Relaxed surfaces of ZnGaAlSe4 (I-4)

Miller indices refer to the conventional cell with roughly a = 5.5 Å, c = 10.8 Å. A slab's termination, or an adsorbate's site, needn't be the most stable one. Unless it was free, the lattice is the bulk crystal's, which may come from another functional.

A (101) slab (3 Al, 3 Ga, 12 Se and 3 Zn atoms), relaxed in r2SCAN+rVV10 with the first 7 atoms held:
21
Lattice="5.5346 0 0 -2.7673 6.0859 0 0 0 27.5144" pbc="T T F"
Se 1.424 5.523 11.899
Zn 2.767 3.569 12.541
Se 1.307 1.668 13.079
Al 0 5.983 13.773
Se -1.424 4.195 14.5
Ga 0 2.311 15.006
Se 4.227 0.374 15.615
Se 4.103 1.934 6.873
Zn 5.203 0.281 8.068
Se 1.32 4.217 8.13
Al 2.844 2.435 8.727
Se 1.428 0.678 9.657
Ga -0.017 4.793 10.036
Se 4.203 2.904 10.706
Se 1.394 2.986 16.894
Zn 2.799 1.1 17.434
Se -1.337 5.177 17.985
Al 0.044 3.354 18.82
Se 4.083 1.602 19.543
Ga 2.452 5.615 19.459
Se 1.393 3.954 20.666

A (100) slab (4 Al, 4 Ga, 16 Se and 4 Zn atoms), relaxed in r2SCAN+rVV10:
28
Lattice="5.5346 0 0 0 10.8408 0 0 0 25.1618" pbc="T T F"
Se 4.066 1.266 6.817
Se 1.43 4.13 6.93
Al 2.804 2.64 8.16
Zn 5.199 0.455 8.652
Ga 0.347 4.971 8.754
Se 1.408 6.889 9.706
Se 4.087 9.391 9.748
Se 4.106 3.934 9.845
Se 1.428 1.507 9.868
Zn 2.79 5.474 11.216
Al 5.519 8.138 11.208
Ga 2.738 10.82 11.17
Se 4.176 1.444 12.481
Se 1.32 3.987 12.536
Se 1.447 9.408 12.626
Se 4.126 6.864 12.681
Zn 5.512 0.053 13.946
Al 2.783 2.718 13.954
Ga 0.03 5.4 13.992
Se 1.339 6.927 15.294
Se 4.196 9.355 15.317
Se 4.215 3.971 15.414
Se 1.36 1.468 15.456
Ga 2.42 10.391 16.408
Zn 3.103 5.875 16.509
Al 5.498 8.06 17.001
Se 1.337 9.551 18.232
Se 4.236 6.686 18.345

A (102) slab (6 Al, 6 Ga, 24 Se and 6 Zn atoms), relaxed in r2SCAN+rVV10 with the first 14 atoms held:
42
Lattice="5.5346 0 0 0 15.4935 0 0 0 23.8357" pbc="T T F"
Se 4.075 5.612 10.843
Al 0 3.712 10.937
Zn 0 7.585 10.937
Se 4.227 13.302 10.898
Ga 0 15.332 10.937
Se 4.191 9.642 10.95
Se 4.111 1.786 11.057
Se 1.46 3.578 12.835
Se 1.307 11.382 12.779
Ga 2.767 5.608 12.873
Al 2.767 9.482 12.873
Zn 2.767 13.355 12.873
Se 1.424 15.411 12.886
Se 1.344 7.556 12.993
Se 4.449 5.761 6.372
Se 3.992 1.911 6.828
Se 3.974 13.497 6.891
Se 4.095 9.548 6.985
Ga 5.127 3.764 7.447
Al 5.279 7.572 7.474
Zn 5.209 11.699 7.604
Zn 2.836 1.751 8.908
Al 2.84 13.523 8.912
Se 1.281 15.355 8.883
Se 1.388 3.902 9.016
Se 1.529 7.476 8.984
Ga 2.728 9.6 9.028
Se 1.39 11.543 9.232
Se 4.173 1.645 14.617
Zn 5.508 3.657 14.791
Se 4.242 5.739 14.807
Se 4.212 9.324 14.752
Al 0.033 15.105 14.829
Ga 0.07 11.378 14.917
Se 4.069 13.285 14.965
Ga 2.424 1.598 16.151
Al 2.515 5.678 16.406
Zn 2.394 9.402 16.379
Se 1.34 15.193 16.81
Se 1.376 3.632 16.877
Se 1.207 11.332 16.93
Se 1.635 7.417 17.486

A (110) slab (4 Al, 4 Ga, 16 Se and 4 Zn atoms), relaxed in r2SCAN+rVV10 with the first 14 atoms held:
28
Lattice="6.6855 0 0 -2.1038 6.3459 0 0 0 27.7453" pbc="T T F"
Se 3.417 2.259 10.884
Al -1.052 3.173 10.909
Se -0.882 5.565 10.935
Se 2.277 5.628 12.784
Ga 0 0 12.866
Se -0.044 2.413 12.948
Zn 2.291 3.173 12.866
Al 3.343 0 14.823
Se 3.513 2.392 14.849
Se -0.978 5.431 14.797
Se -0.014 2.455 16.697
Zn 0 0 16.78
Ga 2.291 3.173 16.78
Se 2.247 5.586 16.862
Se -1.012 5.439 6.854
Se 3.442 2.406 6.974
Al 2.962 0.203 7.479
Zn -2.054 6.335 8.791
Se -0.012 2.453 8.893
Ga 2.293 3.18 8.878
Se 2.318 5.578 9.085
Al -1.057 3.207 18.716
Se 3.421 2.257 18.758
Se -0.846 5.606 18.819
Ga 6.29 0.075 20.292
Zn 2.131 3.488 20.323
Se -0.063 2.438 20.794
Se 2.478 5.479 21.478
